Relaxed surfaces of Hf4C2O (C2/m)

Miller indices refer to the conventional cell with roughly a = 12.1 Å, b = 3.2 Å, c = 5.6 Å, beta = 117.5°. A slab's termination, or an adsorbate's site, needn't be the most stable one. Unless it was free, the lattice is the bulk crystal's, which may come from another functional.

A (100) slab with H added as an adsorbate (C16HHf32O8), relaxed in r2SCAN with the first 38 atoms held:
57
Lattice="6.4597 0 0 0 11.2236 0 0 0 25.7191" pbc="T T F"
O 0 11.182 6.518
O 3.23 11.182 6.518
Hf 1.615 0.821 7.633
Hf 4.845 0.821 7.633
Hf 0 3.84 7.665
Hf 3.23 3.84 7.665
Hf 1.615 6.559 7.692
Hf 4.845 6.559 7.692
Hf 0 9.454 7.694
Hf 3.23 9.454 7.694
C 1.615 2.811 8.764
C 4.845 2.811 8.764
C 0 5.646 8.934
C 3.23 5.646 8.934
C 1.615 8.436 8.853
C 4.845 8.436 8.853
C 0 0.017 9.108
C 3.23 0.017 9.108
Hf 0 1.922 10.163
Hf 3.23 1.922 10.163
Hf 1.615 4.684 10.209
Hf 4.845 4.684 10.209
Hf 0 7.516 10.216
Hf 3.23 7.516 10.216
Hf 1.615 10.276 10.261
Hf 4.845 10.276 10.261
O 1.615 2.864 11.568
O 4.845 2.864 11.568
O 1.615 8.419 11.651
O 4.845 8.419 11.651
Hf 1.615 1.007 12.958
Hf 4.845 1.007 12.958
Hf 0 3.767 13.003
Hf 3.23 3.767 13.003
Hf 1.615 6.599 13.01
Hf 4.845 6.599 13.01
Hf 0 9.362 13.056
Hf 3.23 9.362 13.056
C 0 0.037 14.108
C 3.23 0.043 14.113
C 0 5.637 14.296
C 3.23 5.65 14.276
C 1.619 2.85 14.362
C 4.84 2.85 14.362
C 1.619 8.474 14.455
C 4.84 8.474 14.455
Hf 3.23 1.824 15.524
Hf 0 1.856 15.528
Hf 1.616 4.715 15.525
Hf 4.843 4.715 15.525
Hf 0 7.46 15.545
Hf 3.23 7.432 15.557
Hf 1.608 10.466 15.582
Hf 4.852 10.466 15.582
H 0 3.747 16.531
O 0 0.131 16.7
O 3.23 0.115 16.705

A (100) slab with H added as an adsorbate (C16HHf32O8), relaxed in r2SCAN with the first 38 atoms held:
57
Lattice="6.4597 0 0 0 11.2236 0 0 0 25.7191" pbc="T T F"
O 0 11.182 6.518
O 3.23 11.182 6.518
Hf 1.615 0.821 7.633
Hf 4.845 0.821 7.633
Hf 0 3.84 7.665
Hf 3.23 3.84 7.665
Hf 1.615 6.559 7.692
Hf 4.845 6.559 7.692
Hf 0 9.454 7.694
Hf 3.23 9.454 7.694
C 1.615 2.811 8.764
C 4.845 2.811 8.764
C 0 5.646 8.934
C 3.23 5.646 8.934
C 1.615 8.436 8.853
C 4.845 8.436 8.853
C 0 0.017 9.108
C 3.23 0.017 9.108
Hf 0 1.922 10.163
Hf 3.23 1.922 10.163
Hf 1.615 4.684 10.209
Hf 4.845 4.684 10.209
Hf 0 7.516 10.216
Hf 3.23 7.516 10.216
Hf 1.615 10.276 10.261
Hf 4.845 10.276 10.261
O 1.615 2.864 11.568
O 4.845 2.864 11.568
O 1.615 8.419 11.651
O 4.845 8.419 11.651
Hf 1.615 1.007 12.958
Hf 4.845 1.007 12.958
Hf 0 3.767 13.003
Hf 3.23 3.767 13.003
Hf 1.615 6.599 13.01
Hf 4.845 6.599 13.01
Hf 0 9.362 13.056
Hf 3.23 9.362 13.056
C 0 0.043 14.115
C 3.23 0.047 14.111
C 0 5.635 14.224
C 3.23 5.629 14.293
C 1.619 2.85 14.374
C 4.841 2.85 14.374
C 1.612 8.471 14.457
C 4.848 8.471 14.457
Hf 0 1.823 15.517
Hf 3.23 1.844 15.529
Hf 1.588 4.748 15.532
Hf 4.872 4.748 15.532
Hf 3.23 7.46 15.541
Hf 0 7.403 15.553
Hf 1.619 10.457 15.593
Hf 4.84 10.457 15.593
O 0 0.113 16.702
O 3.23 0.112 16.701
H 0 5.599 16.718
